Relaxed structures: Fm-3m Cu(111) on Fm-3m K2O(111)

3 cells of Cu(111) on 1 of K2O(111), with [11-2] along [10-1]; the film is strained by +2.4% and +2.4% in the plane and −1.6% along its normal. The learned potential PET-MAD placed the film on the substrate, for up to three pairs of terminations. DFT then relaxed up to 6 Å on each side of the interface, with the rest of the substrate held and the rest of the film rigid, and the same atoms of each slab alone.

The interface (18 Cu, 10 K and 5 O atoms), relaxed in r2SCAN+rVV10:
33
Lattice="4.477 0 0 -2.2385 3.8772 0 0 0 43.2" pbc="T T F"
K 2.24 1.284 6.791
O 0 2.579 7.837
K -2.235 3.873 8.744
K -0.002 2.581 10.569
O -2.236 3.875 11.483
K 2.239 1.292 12.379
K 0 0 14.207
O 2.239 1.292 15.121
K 0 2.585 16.035
K 2.239 1.292 17.863
O 0.001 2.584 18.72
K -2.237 3.876 19.641
K 0.005 2.579 21.509
O -2.231 3.871 22.244
K 2.242 1.286 23.427
Cu 4.423 0.012 26.432
Cu 2.183 1.303 26.515
Cu -0.055 2.597 26.46
Cu 1.438 0.018 28.459
Cu 3.695 1.315 28.457
Cu 1.444 2.621 28.457
Cu 2.936 0.024 30.464
Cu 0.7 1.317 30.464
Cu 2.938 2.606 30.464
Cu 4.428 0.02 32.475
Cu 2.189 1.312 32.475
Cu -0.049 2.605 32.475
Cu 1.44 0.014 34.478
Cu 3.679 1.306 34.478
Cu 1.44 2.599 34.478
Cu 2.933 0.015 36.469
Cu 0.695 1.307 36.469
Cu 2.933 2.6 36.469

The slab of Fm-3m K2O(111) alone (10 K and 5 O atoms), relaxed in r2SCAN+rVV10:
15
Lattice="4.477 0 0 -2.2385 3.8772 0 0 0 30.24" pbc="T T F"
K 2.24 1.284 6.787
O 0 2.579 7.833
K -2.235 3.873 8.74
K -0.002 2.581 10.565
O -2.236 3.875 11.479
K 2.239 1.292 12.375
K 0 0 14.203
O 2.239 1.292 15.117
K 0 2.585 16.031
K 2.239 1.292 17.858
O -0.001 2.586 18.772
K 0 0.001 19.683
K 0 2.588 21.509
O 0.001 0.004 22.412
K 2.238 1.296 23.404

The strained slab of Fm-3m Cu(111) alone (18 Cu atoms), relaxed in r2SCAN+rVV10:
18
Lattice="4.477 0 0 -2.2385 3.8772 0 0 0 23.04" pbc="T T F"
Cu 4.428 0.02 6.526
Cu 2.19 1.313 6.526
Cu -0.049 2.605 6.526
Cu 1.443 0.02 8.517
Cu 3.682 1.312 8.517
Cu 1.443 2.604 8.517
Cu 2.937 0.02 10.518
Cu 0.698 1.312 10.518
Cu 2.937 2.605 10.518
Cu 4.431 0.021 12.52
Cu 2.192 1.313 12.52
Cu -0.046 2.606 12.52
Cu 1.444 0.015 14.523
Cu 3.682 1.307 14.523
Cu 1.443 2.6 14.523
Cu 2.937 0.016 16.514
Cu 0.698 1.308 16.514
Cu 2.936 2.601 16.514
